Relaxed structures: Fdd2 Y3Ge5(011) on Fd-3m ZnAl2O4(100)

1 cell of Y3Ge5(011) on 2 of ZnAl2O4(100), with [100] along [011]; the film is strained by +3.3% and −0.8% in the plane and −0.7% along its normal. The learned potential PET-MAD placed the film on the substrate, for up to three pairs of terminations. DFT then relaxed up to 6 Å on each side of the interface, with the rest of the substrate held and the rest of the film rigid, and the same atoms of each slab alone.

The interface (36 Al, 30 Ge, 72 O, 18 Y and 18 Zn atoms), relaxed in r2SCAN+rVV10:
174
Lattice="5.7 0 0 0 11.4001 0 0 0 48" pbc="T T F"
O 1.222 3.282 6.875
O 1.222 8.982 6.875
O 4.199 5.044 7.366
O 4.199 10.744 7.366
Al 5.586 4.091 7.455
Al 5.586 9.791 7.455
Zn 2.373 2.898 8.262
Zn 2.373 8.599 8.262
Al 4.188 5.674 9.089
Al 4.188 11.374 9.089
O 5.65 1.139 9.169
O 0.074 4.367 9.23
O 5.65 6.839 9.169
O 0.074 10.068 9.23
O 2.756 1.27 9.295
O 2.756 6.97 9.295
Al 1.321 0.015 9.515
O 2.735 4.435 9.456
Al 1.321 5.715 9.515
O 2.735 10.135 9.456
Zn 5.686 2.701 10.297
Zn 5.686 8.401 10.297
O 4.08 0.008 11.159
O 4.08 5.708 11.159
O 1.575 0.033 11.303
Al 2.866 1.433 11.321
Al 2.852 4.278 11.321
O 1.575 5.733 11.303
Al 2.866 7.133 11.321
Al 2.852 9.978 11.321
O 1.579 2.838 11.429
O 4.114 2.848 11.421
O 1.579 8.538 11.429
O 4.114 8.548 11.421
Zn 5.621 0 12.335
Zn 5.621 5.7 12.335
O 2.85 1.587 13.22
O 2.85 4.113 13.22
O 2.85 7.287 13.22
O 2.85 9.813 13.22
Al 1.425 2.85 13.334
Al 4.275 2.85 13.334
Al 1.425 8.55 13.334
Al 4.275 8.55 13.334
O 0 1.587 13.449
O 0 4.113 13.449
O 0 7.287 13.449
O 0 9.813 13.449
Zn 2.85 0 14.342
Zn 2.85 5.7 14.342
O 1.263 2.85 15.235
O 4.437 2.85 15.235
O 1.263 8.55 15.235
O 4.437 8.55 15.235
Al 0 1.425 15.35
Al 0 4.275 15.35
Al 0 7.125 15.35
Al 0 9.975 15.35
O 1.263 0 15.464
O 4.437 0 15.464
O 1.263 5.7 15.464
O 4.437 5.7 15.464
Zn 2.85 2.85 16.357
Zn 2.85 8.55 16.357
O 0 1.263 17.25
O 0 4.437 17.25
O 0 6.963 17.25
O 0 10.137 17.25
Al 1.425 0 17.365
Al 4.275 0 17.365
Al 1.425 5.7 17.365
Al 4.275 5.7 17.365
O 2.85 1.263 17.479
O 2.85 4.437 17.479
O 2.85 6.963 17.479
O 2.85 10.137 17.479
Zn 0 2.85 18.372
Zn 0 8.55 18.372
O 1.587 0 19.265
O 4.113 0 19.265
O 1.587 5.7 19.265
O 4.113 5.7 19.265
Al 2.85 1.425 19.38
Al 2.85 4.275 19.38
Al 2.85 7.125 19.38
Al 2.85 9.975 19.38
O 1.587 2.85 19.494
O 4.113 2.85 19.494
O 1.587 8.55 19.494
O 4.113 8.55 19.494
Zn 5.697 5.702 20.399
Zn 0.001 11.352 20.369
O 2.853 1.59 21.276
O 2.85 4.131 21.299
O 2.854 7.262 21.297
O 2.858 9.812 21.288
O 0.012 1.598 21.419
Al 1.437 2.872 21.378
Al 4.264 2.86 21.378
Al 1.433 8.536 21.407
Al 4.282 8.533 21.394
O 5.699 4.104 21.52
O 0.016 7.272 21.536
O 0.008 9.796 21.521
Zn 2.941 0.008 22.403
Zn 2.898 5.697 22.501
Al 0.014 1.372 23.221
O 1.262 2.821 23.273
O 4.426 2.775 23.326
O 1.294 8.528 23.287
O 4.415 8.544 23.301
Al 5.662 4.227 23.429
O 1.313 0.018 23.531
O 4.532 0.042 23.461
O 4.533 5.662 23.489
Al 5.66 7.118 23.47
Al 5.661 9.984 23.451
O 1.321 5.622 23.74
Zn 2.846 8.684 24.405
Zn 2.821 2.826 24.517
O 0.114 7.201 25.346
O 0.188 10.054 25.286
O 0.05 4.114 25.446
Al 1.456 11.265 25.366
Al 0.943 5.683 25.523
O 1.668 1.559 25.636
Ge 3.952 4.328 26.32
Ge 3.124 9.779 26.5
Y 0.03 8.675 26.919
Y 1.161 2.903 27.188
Ge 4.005 2.278 28.037
Ge 1.23 5.998 28.041
Ge 2.957 7.841 28.014
Ge 5.63 0.363 28.054
Y 2.72 10.988 29.045
Y 4.141 5.312 29.087
Ge 1.32 4.534 29.999
Ge 5.562 10.291 29.999
Ge 2.762 2.432 30.215
Ge 4.089 8.175 30.235
Y 5.575 1.962 30.807
Y 1.263 7.657 30.796
Ge 5.223 5.423 31.789
Ge 1.632 11.109 31.789
Y 2.647 4.268 32.67
Y 4.218 9.969 32.673
Ge 3.775 1.495 33.128
Ge 3.091 7.191 33.124
Ge 5.548 3.499 33.447
Ge 1.322 9.201 33.451
Y 1.189 0.914 34.443
Y 5.673 6.618 34.443
Ge 4.117 0.26 35.325
Ge 2.743 5.959 35.319
Ge 1.278 3.844 35.509
Ge 5.586 9.543 35.508
Y 4.119 3.278 36.136
Y 2.747 8.973 36.134
Ge 2.34 1.095 37.138
Ge 4.519 6.789 37.142
Y 1.366 5.586 37.97
Y 5.498 11.285 37.971
Ge 0.991 8.489 38.545
Ge 0.168 2.787 38.552
Ge 4.103 4.809 38.726
Ge 2.763 10.511 38.722
Y 2.817 2.209 39.817
Y 4.043 7.912 39.82
Ge 5.661 1.601 40.848
Ge 1.201 7.301 40.841
Ge 2.827 5.255 40.917
Ge 4.035 10.953 40.917
Y 5.663 4.545 41.142
Y 1.202 10.249 41.139

The strained slab of Fdd2 Y3Ge5(011) alone (30 Ge and 18 Y atoms), relaxed in r2SCAN+rVV10:
48
Lattice="5.7 0 0 0 11.4001 0 0 0 28" pbc="T T F"
Ge 4.213 3.838 6.605
Ge 2.752 9.54 6.606
Y 1.324 3.199 7.615
Y 5.641 8.898 7.615
Ge 0.142 0.396 8.234
Ge 1.125 6.097 8.238
Ge 4.104 2.183 8.308
Ge 2.861 7.883 8.308
Y 4.122 5.3 9.32
Y 2.843 11.002 9.32
Ge 1.309 4.633 10.277
Ge 5.653 10.333 10.274
Ge 2.79 2.525 10.458
Ge 4.176 8.225 10.46
Y 5.653 1.978 11.094
Y 1.313 7.68 11.095
Ge 5.273 5.421 12.069
Ge 1.683 11.106 12.069
Y 2.698 4.265 12.95
Y 4.269 9.966 12.953
Ge 3.826 1.492 13.407
Ge 3.142 7.189 13.403
Ge 5.599 3.497 13.726
Ge 1.373 9.198 13.731
Y 1.24 0.912 14.723
Y 0.024 6.615 14.722
Ge 4.168 0.257 15.604
Ge 2.794 5.956 15.598
Ge 1.329 3.841 15.789
Ge 5.637 9.54 15.788
Y 4.17 3.275 16.415
Y 2.798 8.971 16.414
Ge 2.391 1.092 17.418
Ge 4.57 6.787 17.421
Y 1.417 5.583 18.25
Y 5.549 11.282 18.25
Ge 0.219 2.784 18.831
Ge 1.042 8.486 18.824
Ge 4.154 4.806 19.005
Ge 2.814 10.508 19.001
Y 2.868 2.207 20.096
Y 4.093 7.91 20.099
Ge 0.012 1.598 21.127
Ge 1.252 7.298 21.12
Ge 2.878 5.253 21.196
Ge 4.086 10.95 21.196
Y 0.014 4.543 21.421
Y 1.253 10.246 21.418

The interface (36 Al, 30 Ge, 72 O, 18 Y and 18 Zn atoms), relaxed in r2SCAN+rVV10:
174
Lattice="5.7 0 0 0 11.4001 0 0 0 48" pbc="T T F"
O 1.256 3.025 6.71
O 1.256 8.725 6.71
O 4.095 4.468 7.219
O 4.095 10.168 7.219
Al 5.627 3.745 7.386
Al 5.627 9.445 7.386
Zn 2.728 3.066 7.851
Zn 2.728 8.766 7.851
O 5.605 1.133 8.888
Al 4.187 5.597 8.947
O 5.605 6.833 8.888
Al 4.187 11.297 8.947
O 2.794 1.261 9.032
O 0.087 4.39 9.044
O 2.794 6.961 9.032
O 0.087 10.09 9.044
Al 1.339 0.062 9.258
O 2.712 4.457 9.275
Al 1.339 5.763 9.258
O 2.712 10.157 9.275
Zn 5.699 2.673 10.095
Zn 5.699 8.373 10.095
O 4.083 0.008 10.951
O 4.083 5.708 10.951
O 1.557 0.072 11.062
Al 2.865 1.448 11.077
Al 2.824 4.289 11.114
O 1.557 5.772 11.062
Al 2.865 7.148 11.077
Al 2.824 9.989 11.114
O 1.567 2.847 11.222
O 4.112 2.855 11.203
O 1.567 8.547 11.222
O 4.112 8.555 11.203
Zn 5.629 0.003 12.123
Zn 5.629 5.702 12.123
O 2.85 1.587 13.003
O 2.85 4.113 13.003
O 2.85 7.287 13.003
O 2.85 9.813 13.003
Al 1.425 2.85 13.118
Al 4.275 2.85 13.118
Al 1.425 8.55 13.118
Al 4.275 8.55 13.118
O 0 1.587 13.232
O 0 4.113 13.232
O 0 7.287 13.232
O 0 9.813 13.232
Zn 2.85 0 14.125
Zn 2.85 5.7 14.125
O 1.263 2.85 15.019
O 4.437 2.85 15.019
O 1.263 8.55 15.019
O 4.437 8.55 15.019
Al 0 1.425 15.133
Al 0 4.275 15.133
Al 0 7.125 15.133
Al 0 9.975 15.133
O 1.263 0 15.248
O 4.437 0 15.248
O 1.263 5.7 15.248
O 4.437 5.7 15.248
Zn 2.85 2.85 16.141
Zn 2.85 8.55 16.141
O 0 1.263 17.034
O 0 4.437 17.034
O 0 6.963 17.034
O 0 10.137 17.034
Al 1.425 0 17.148
Al 4.275 0 17.148
Al 1.425 5.7 17.148
Al 4.275 5.7 17.148
O 2.85 1.263 17.263
O 2.85 4.437 17.263
O 2.85 6.963 17.263
O 2.85 10.137 17.263
Zn 0 2.85 18.156
Zn 0 8.55 18.156
O 1.587 0 19.049
O 4.113 0 19.049
O 1.587 5.7 19.049
O 4.113 5.7 19.049
Al 2.85 1.425 19.164
Al 2.85 4.275 19.164
Al 2.85 7.125 19.164
Al 2.85 9.975 19.164
O 1.587 2.85 19.278
O 4.113 2.85 19.278
O 1.587 8.55 19.278
O 4.113 8.55 19.278
Zn -0.001 0.003 20.146
Zn 5.698 5.678 20.152
O 2.851 1.581 21.082
O 2.843 4.126 21.09
O 2.851 7.273 21.087
O 2.858 9.817 21.083
Al 1.427 2.857 21.186
Al 4.276 2.859 21.174
O 0.016 7.286 21.242
Al 1.444 8.542 21.169
Al 4.271 8.544 21.172
O 0.023 9.798 21.242
O 0.018 1.587 21.253
O 0.015 4.117 21.288
Zn 2.919 0.003 22.256
Zn 2.848 5.695 22.301
Al 5.679 1.379 23.117
O 1.197 2.832 23.107
O 4.449 2.839 23.067
Al 5.688 7.073 23.078
O 1.231 8.539 23.082
O 4.475 8.54 23.122
Al 0.027 10.003 23.082
Al 5.637 4.302 23.202
O 4.507 5.726 23.238
O 4.575 11.364 23.218
O 1.312 0.002 23.459
O 1.233 5.696 23.504
Zn 2.838 2.882 24.145
Zn 2.875 8.474 24.239
Al 2.061 0.09 25.238
O 3.166 1.411 25.314
Al 1.715 5.614 25.4
O 2.578 4.137 25.514
O 2.598 9.878 25.494
O 2.322 7.214 25.56
Ge 5.406 4.691 26.502
Ge 0.096 0.465 26.7
Y 3.393 2.727 27.077
Y 2.297 8.623 27.287
Ge 0.587 2.623 27.953
Ge 3.667 5.942 28.019
Ge 5.162 8.073 28.118
Ge 2.197 0.25 28.249
Y 0.842 5.301 29.17
Y 4.953 10.892 29.222
Ge 5.039 2.425 30.139
Ge 3.685 4.569 30.123
Ge 2.09 10.196 30.192
Ge 0.774 8.037 30.271
Y 2.148 1.929 30.868
Y 3.658 7.567 30.92
Ge 1.837 5.322 31.902
Ge 3.947 11.008 31.902
Y 4.962 4.167 32.783
Y 0.833 9.867 32.786
Ge 0.39 1.394 33.24
Ge 5.406 7.09 33.236
Ge 2.163 3.398 33.559
Ge 3.637 9.099 33.564
Y 3.504 0.813 34.556
Y 2.288 6.516 34.556
Ge 0.732 0.158 35.437
Ge 5.058 5.857 35.431
Ge 3.593 3.742 35.622
Ge 2.201 9.441 35.621
Y 0.734 3.176 36.248
Y 5.062 8.872 36.247
Ge 4.655 0.993 37.251
Ge 1.134 6.688 37.255
Y 3.681 5.484 38.083
Y 2.113 11.184 38.084
Ge 2.483 2.686 38.664
Ge 3.306 8.387 38.657
Ge 0.718 4.708 38.838
Ge 5.078 10.409 38.834
Y 5.132 2.108 39.929
Y 0.657 7.811 39.933
Ge 2.276 1.5 40.96
Ge 5.142 5.154 41.03
Ge 3.516 7.199 40.954
Ge 0.65 10.851 41.029
Y 2.278 4.444 41.255
Y 3.517 10.147 41.252

The interface (36 Al, 30 Ge, 72 O, 18 Y and 18 Zn atoms), relaxed in r2SCAN+rVV10:
174
Lattice="5.7 0 0 0 11.4001 0 0 0 50.4" pbc="T T F"
O 1.222 3.282 7.64
O 1.222 8.982 7.64
O 4.199 5.044 8.131
O 4.199 10.744 8.131
Al 5.586 4.091 8.221
Al 5.586 9.791 8.221
Zn 2.373 2.898 9.027
Zn 2.373 8.599 9.027
O 5.65 1.139 9.934
Al 4.188 5.674 9.854
O 5.65 6.839 9.934
Al 4.188 11.374 9.854
O 0.074 4.367 9.995
O 0.074 10.068 9.995
O 2.756 1.27 10.06
O 2.756 6.97 10.06
O 2.735 4.435 10.221
O 2.735 10.135 10.221
Al 1.321 0.015 10.281
Al 1.321 5.715 10.281
Zn 5.686 2.701 11.062
Zn 5.686 8.401 11.062
O 4.08 0.008 11.924
O 4.08 5.708 11.924
O 1.575 0.033 12.068
Al 2.866 1.433 12.086
Al 2.852 4.278 12.086
O 1.575 5.733 12.068
Al 2.866 7.133 12.086
Al 2.852 9.978 12.086
O 1.579 2.838 12.194
O 4.114 2.848 12.186
O 1.579 8.538 12.194
O 4.114 8.548 12.186
Zn 5.621 0 13.1
Zn 5.621 5.7 13.1
O 2.85 1.587 13.985
O 2.85 4.113 13.985
O 2.85 7.287 13.985
O 2.85 9.813 13.985
Al 1.425 2.85 14.099
Al 4.275 2.85 14.099
Al 1.425 8.55 14.099
Al 4.275 8.55 14.099
O 0 1.587 14.214
O 0 4.113 14.214
O 0 7.287 14.214
O 0 9.813 14.214
Zn 2.85 0 15.107
Zn 2.85 5.7 15.107
O 1.263 2.85 16
O 4.437 2.85 16
O 1.263 8.55 16
O 4.437 8.55 16
Al 0 1.425 16.115
Al 0 4.275 16.115
Al 0 7.125 16.115
Al 0 9.975 16.115
O 1.263 0 16.229
O 4.437 0 16.229
O 1.263 5.7 16.229
O 4.437 5.7 16.229
Zn 2.85 2.85 17.122
Zn 2.85 8.55 17.122
O 0 1.263 18.015
O 0 4.437 18.015
O 0 6.963 18.015
O 0 10.137 18.015
Al 1.425 0 18.13
Al 4.275 0 18.13
Al 1.425 5.7 18.13
Al 4.275 5.7 18.13
O 2.85 1.263 18.244
O 2.85 4.437 18.244
O 2.85 6.963 18.244
O 2.85 10.137 18.244
Zn 0 2.85 19.138
Zn 0 8.55 19.138
O 1.587 0 20.031
O 4.113 0 20.031
O 1.587 5.7 20.031
O 4.113 5.7 20.031
Al 2.85 1.425 20.145
Al 2.85 4.275 20.145
Al 2.85 7.125 20.145
Al 2.85 9.975 20.145
O 1.587 2.85 20.26
O 4.113 2.85 20.26
O 1.587 8.55 20.26
O 4.113 8.55 20.26
Zn 5.698 5.636 21.143
Zn 0.001 11.351 21.147
O 2.842 1.575 22.039
O 2.838 4.11 22.05
O 2.864 7.278 22.048
O 2.865 9.816 22.067
O 5.697 1.572 22.2
Al 4.253 2.842 22.181
Al 1.419 2.853 22.173
O 0.018 7.29 22.188
Al 4.277 8.547 22.155
Al 1.452 8.552 22.165
O 5.682 4.093 22.303
O 0.015 9.784 22.323
Zn 2.957 0.023 23.207
Zn 2.912 5.667 23.18
Al 5.676 1.376 24.023
Al 0.025 7.025 23.987
O 1.22 2.786 24.056
O 4.398 2.761 24.106
O 1.298 8.443 24.075
O 4.444 8.461 24.136
O 4.522 5.729 24.201
Al 5.68 9.943 24.243
O 1.344 0.033 24.339
Al 5.59 4.229 24.276
O 4.554 11.389 24.259
O 1.318 5.732 24.35
Zn 2.873 7.972 25.193
Zn 2.589 2.903 25.484
O 0.304 9.958 26.023
O 0.174 4.361 26.098
Al 1.8 5.231 26.091
Al 1.527 11.258 26.139
O 2.565 6.775 26.623
O 1.56 1.494 26.695
Y 4.444 3.809 27.602
Y 5.64 9.317 27.96
Ge 2.844 10.079 28.125
Ge 4.43 0.719 28.193
Ge 5.658 6.373 28.505
Ge 1.597 4.351 28.662
Y 2.841 7.062 28.938
Y 1.502 1.4 28.955
Ge 4.29 2.076 30.278
Ge 1.538 9.965 30.4
Ge 5.604 7.769 30.509
Ge 2.947 4.303 30.684
Y 4.302 10.494 31.088
Y 0.026 4.734 31.185
Ge 0.382 1.334 32.039
Ge 3.806 6.828 32.096
Y 2.96 2.431 32.992
Y 1.388 8.132 32.989
Ge 1.832 5.209 33.443
Ge 2.517 10.905 33.447
Ge 0.063 3.199 33.77
Ge 4.29 8.9 33.766
Y 5.63 0.086 34.762
Y 4.414 5.782 34.762
Ge 2.858 0.74 35.643
Ge 1.485 6.441 35.638
Ge 4.327 2.857 35.827
Ge 0.02 8.556 35.828
Y 1.488 3.426 36.453
Y 2.861 9.122 36.455
Ge 3.224 5.678 37.442
Ge 1.114 11.363 37.442
Y 4.191 1.115 38.293
Y 0.156 6.815 38.292
Ge 5.37 3.887 38.73
Ge 4.673 9.59 38.735
Ge 1.391 1.895 39.077
Ge 2.959 7.599 39.082
Y 2.846 4.437 40.123
Y 1.497 10.133 40.12
Ge 0.124 5.14 40.968
Ge 4.217 10.839 40.972
Ge 2.691 1.484 41.173
Ge 1.655 7.179 41.173
Y 5.511 2.185 41.69
Y 4.537 7.886 41.696
Ge 4.331 4.991 42.809
Ge 0.011 10.689 42.811

The strained slab of Fdd2 Y3Ge5(011) alone (30 Ge and 18 Y atoms), relaxed in r2SCAN+rVV10:
48
Lattice="5.7 0 0 0 11.4001 0 0 0 28" pbc="T T F"
Y 4.398 3.751 6.56
Y 5.696 9.452 6.561
Ge 4.369 0.758 6.798
Ge 0.025 6.457 6.797
Ge 1.591 4.378 6.87
Ge 2.803 10.078 6.869
Y 1.498 1.402 7.992
Y 2.897 7.103 7.992
Ge 4.32 2.037 8.98
Ge 0.073 7.736 8.979
Ge 2.879 4.215 9.107
Ge 1.516 9.915 9.107
Y 0.058 4.747 9.737
Y 4.337 10.449 9.736
Ge 0.418 1.279 10.732
Ge 3.976 6.975 10.732
Y 2.983 2.442 11.608
Y 1.412 8.143 11.605
Ge 1.856 5.219 12.058
Ge 2.54 10.915 12.062
Ge 0.087 3.21 12.386
Ge 4.313 8.911 12.381
Y 5.654 0.096 13.378
Y 4.438 5.793 13.378
Ge 2.882 0.751 14.259
Ge 1.508 6.452 14.253
Ge 4.351 2.868 14.443
Ge 0.044 8.567 14.444
Y 1.512 3.437 15.069
Y 2.885 9.133 15.07
Ge 3.248 5.688 16.058
Ge 1.138 11.374 16.058
Y 4.214 1.125 16.909
Y 0.179 6.825 16.908
Ge 5.394 3.897 17.346
Ge 4.697 9.601 17.351
Ge 1.414 1.906 17.693
Ge 2.983 7.609 17.698
Y 2.87 4.447 18.738
Y 1.521 10.144 18.736
Ge 0.148 5.151 19.584
Ge 4.24 10.849 19.587
Ge 2.715 1.495 19.789
Ge 1.679 7.19 19.788
Y 5.535 2.195 20.306
Y 4.561 7.896 20.311
Ge 4.355 5.001 21.425
Ge 0.035 10.699 21.426
